Relaxed surfaces of ZnIr6Al5 (P-3m1)

Miller indices refer to the conventional cell with roughly a = 4.2 Å, c = 10.4 Å. A slab's termination, or an adsorbate's site, needn't be the most stable one. Unless it was free, the lattice is the bulk crystal's, which may come from another functional.

A (11-20) slab (20 Al, 24 Ir and 4 Zn atoms), relaxed in RPBE:
48
Lattice="7.4233 0 0 0 10.5181 0 0 0 20.7488" pbc="T T F"
Zn 0 0 6.872
Al 4.95 1.727 7.115
Al 2.478 3.526 7.065
Al 0 5.259 7.061
Al 4.945 6.992 7.065
Al 2.474 8.791 7.115
Ir 2.466 0.935 7.249
Ir 4.951 4.383 7.244
Ir 2.472 6.136 7.244
Ir 4.957 9.584 7.249
Ir 0.011 2.668 7.256
Ir 7.412 7.85 7.256
Zn 3.712 0 9.303
Ir 6.182 0.9 9.319
Al 1.226 1.728 9.304
Ir 3.692 2.663 9.341
Al 6.177 3.507 9.286
Ir 1.231 4.39 9.343
Al 3.712 5.259 9.28
Ir 6.193 6.128 9.343
Al 1.246 7.011 9.286
Ir 3.731 7.855 9.341
Al 6.197 8.79 9.304
Ir 1.242 9.618 9.319
Zn 0 0 11.446
Ir 2.47 0.9 11.43
Al 4.938 1.728 11.445
Ir 7.404 2.663 11.407
Ir 4.942 4.39 11.406
Ir 2.481 6.128 11.406
Ir 0.019 7.855 11.407
Al 2.486 8.79 11.445
Ir 4.953 9.618 11.43
Al 2.466 3.507 11.463
Al 0 5.259 11.469
Al 4.958 7.011 11.463
Ir 6.178 0.935 13.5
Ir 3.723 2.668 13.493
Ir 1.239 4.383 13.504
Ir 6.184 6.136 13.504
Ir 3.7 7.85 13.493
Ir 1.245 9.584 13.5
Al 1.238 1.727 13.633
Al 6.185 8.791 13.633
Al 6.19 3.526 13.683
Al 3.712 5.259 13.688
Al 1.234 6.992 13.683
Zn 3.712 0 13.876

A (11-20) slab with H added as an adsorbate (20 Al, 1 H, 24 Ir and 4 Zn atoms), relaxed in RPBE with the first 24 atoms held:
49
Lattice="7.4233 0 0 0 10.5181 0 0 0 20.7488" pbc="T T F"
Zn 0 0 5.622
Al 2.478 3.526 5.815
Al 0 5.259 5.811
Al 4.945 6.992 5.815
Al 4.95 1.727 5.865
Al 2.474 8.791 5.865
Ir 2.466 0.935 5.999
Ir 0.011 2.668 6.006
Ir 4.951 4.383 5.994
Ir 2.472 6.136 5.994
Ir 7.412 7.85 6.006
Ir 4.957 9.584 5.999
Al 6.177 3.507 8.036
Al 3.712 5.259 8.03
Al 1.246 7.011 8.036
Zn 3.712 0 8.053
Ir 6.182 0.9 8.069
Al 1.226 1.728 8.054
Ir 3.692 2.663 8.091
Ir 1.231 4.39 8.093
Ir 6.193 6.128 8.093
Ir 3.731 7.855 8.091
Al 6.197 8.79 8.054
Ir 1.242 9.618 8.069
Ir 4.94 4.388 10.147
Zn 7.42 -0.001 10.2
Ir 2.457 0.881 10.176
Al 4.929 1.728 10.188
Ir 7.403 2.66 10.159
Al 2.462 3.503 10.214
Al 0.002 5.262 10.215
Ir 2.482 6.13 10.155
Al 4.965 7.01 10.208
Ir 0.03 7.871 10.158
Al 2.494 8.782 10.213
Ir 4.953 9.62 10.185
Ir 6.152 0.938 12.241
Ir 3.721 2.662 12.234
Ir 6.188 6.13 12.246
Ir 3.729 7.834 12.241
Ir 1.235 4.387 12.256
Ir 1.219 9.61 12.339
Al 1.238 1.726 12.392
Al 6.19 3.53 12.423
Al 3.71 5.245 12.426
Al 1.229 7.013 12.424
Al 6.197 8.785 12.398
Zn 3.689 10.51 12.633
H 1.356 9.527 13.942

A (11-20) slab with H added as an adsorbate (20 Al, 1 H, 24 Ir and 4 Zn atoms), relaxed in RPBE with the first 24 atoms held:
49
Lattice="7.4233 0 0 0 10.5181 0 0 0 20.7488" pbc="T T F"
Zn 0 0 5.622
Al 2.478 3.526 5.815
Al 0 5.259 5.811
Al 4.945 6.992 5.815
Al 4.95 1.727 5.865
Al 2.474 8.791 5.865
Ir 2.466 0.935 5.999
Ir 0.011 2.668 6.006
Ir 4.951 4.383 5.994
Ir 2.472 6.136 5.994
Ir 7.412 7.85 6.006
Ir 4.957 9.584 5.999
Al 6.177 3.507 8.036
Al 3.712 5.259 8.03
Al 1.246 7.011 8.036
Zn 3.712 0 8.053
Ir 6.182 0.9 8.069
Al 1.226 1.728 8.054
Ir 3.692 2.663 8.091
Ir 1.231 4.39 8.093
Ir 6.193 6.128 8.093
Ir 3.731 7.855 8.091
Al 6.197 8.79 8.054
Ir 1.242 9.618 8.069
Ir 4.941 4.392 10.149
Ir 2.477 0.898 10.177
Al 4.947 1.733 10.199
Ir 7.409 2.66 10.153
Al 2.467 3.508 10.21
Al 7.416 5.255 10.218
Ir 2.478 6.133 10.157
Al 4.95 7.018 10.206
Ir 0.015 7.855 10.161
Al 2.481 8.79 10.21
Ir 4.948 9.62 10.184
Zn 0.015 10.508 10.195
Ir 6.215 0.913 12.241
Ir 3.722 2.676 12.241
Ir 6.145 6.145 12.249
Ir 1.236 4.369 12.251
Ir 3.683 7.844 12.293
Ir 1.256 9.565 12.307
Al 1.26 1.721 12.397
Al 6.189 3.518 12.413
Al 1.197 6.955 12.393
Al 6.175 8.79 12.404
Al 3.694 5.256 12.451
Zn 3.754 0.058 12.604
H 2.564 8.942 13.35

A (11-20) slab with OH added as an adsorbate (20 Al, 1 H, 24 Ir, 1 O and 4 Zn atoms), relaxed in RPBE with the first 24 atoms held:
50
Lattice="7.4233 0 0 0 10.5181 0 0 0 20.7488" pbc="T T F"
Zn 0 0 5.622
Al 2.478 3.526 5.815
Al 0 5.259 5.811
Al 4.945 6.992 5.815
Al 4.95 1.727 5.865
Al 2.474 8.791 5.865
Ir 2.466 0.935 5.999
Ir 0.011 2.668 6.006
Ir 4.951 4.383 5.994
Ir 2.472 6.136 5.994
Ir 7.412 7.85 6.006
Ir 4.957 9.584 5.999
Al 6.177 3.507 8.036
Al 3.712 5.259 8.03
Al 1.246 7.011 8.036
Zn 3.712 0 8.053
Ir 6.182 0.9 8.069
Al 1.226 1.728 8.054
Ir 3.692 2.663 8.091
Ir 1.231 4.39 8.093
Ir 6.193 6.128 8.093
Ir 3.731 7.855 8.091
Al 6.197 8.79 8.054
Ir 1.242 9.618 8.069
Ir 2.462 0.893 10.167
Al 4.943 1.729 10.172
Ir 7.403 2.667 10.158
Al 2.467 3.507 10.2
Ir 4.946 4.397 10.22
Al 0.007 5.258 10.207
Ir 2.485 6.125 10.157
Al 4.955 7.016 10.199
Ir 0.018 7.851 10.169
Al 2.481 8.789 10.194
Ir 4.952 9.621 10.175
Zn 7.421 10.517 10.197
Ir 6.156 0.95 12.247
Ir 3.674 2.558 12.208
Ir 1.241 4.375 12.243
Ir 6.271 6.26 12.227
Ir 3.715 7.844 12.234
Ir 1.258 9.609 12.255
Al 1.216 1.716 12.4
Al 1.276 7.017 12.434
Al 6.195 8.843 12.388
Al 6.195 3.517 12.452
Al 3.69 5.243 12.45
Zn 3.713 10.475 12.689
O 5.195 4.755 13.71
H 5.343 4.973 14.648

A (11-20) slab with OH added as an adsorbate (20 Al, 1 H, 24 Ir, 1 O and 4 Zn atoms), relaxed in RPBE with the first 24 atoms held:
50
Lattice="7.4233 0 0 0 10.5181 0 0 0 20.7488" pbc="T T F"
Zn 0 0 5.622
Al 2.478 3.526 5.815
Al 0 5.259 5.811
Al 4.945 6.992 5.815
Al 4.95 1.727 5.865
Al 2.474 8.791 5.865
Ir 2.466 0.935 5.999
Ir 0.011 2.668 6.006
Ir 4.951 4.383 5.994
Ir 2.472 6.136 5.994
Ir 7.412 7.85 6.006
Ir 4.957 9.584 5.999
Al 6.177 3.507 8.036
Al 3.712 5.259 8.03
Al 1.246 7.011 8.036
Zn 3.712 0 8.053
Ir 6.182 0.9 8.069
Al 1.226 1.728 8.054
Ir 3.692 2.663 8.091
Ir 1.231 4.39 8.093
Ir 6.193 6.128 8.093
Ir 3.731 7.855 8.091
Al 6.197 8.79 8.054
Ir 1.242 9.618 8.069
Ir 7.407 2.667 10.15
Ir 4.94 4.383 10.144
Ir 2.455 0.896 10.166
Al 4.931 1.722 10.173
Al 2.466 3.509 10.208
Al 0.014 5.255 10.201
Ir 2.484 6.143 10.168
Al 4.957 7.004 10.21
Ir 0.01 7.861 10.172
Al 2.484 8.775 10.208
Ir 4.944 9.601 10.241
Zn 7.41 10.515 10.187
Ir 6.181 0.985 12.223
Ir 3.734 2.656 12.237
Ir 6.204 6.08 12.218
Ir 1.231 9.601 12.245
Ir 1.242 4.372 12.256
Ir 3.69 7.727 12.267
Al 1.238 1.752 12.378
Al 3.714 5.197 12.429
Al 1.234 6.987 12.424
Zn 3.671 0.033 12.524
Al 6.195 3.528 12.459
Al 6.227 8.819 12.467
O 5.016 8.684 13.89
H 5.163 8.012 14.578
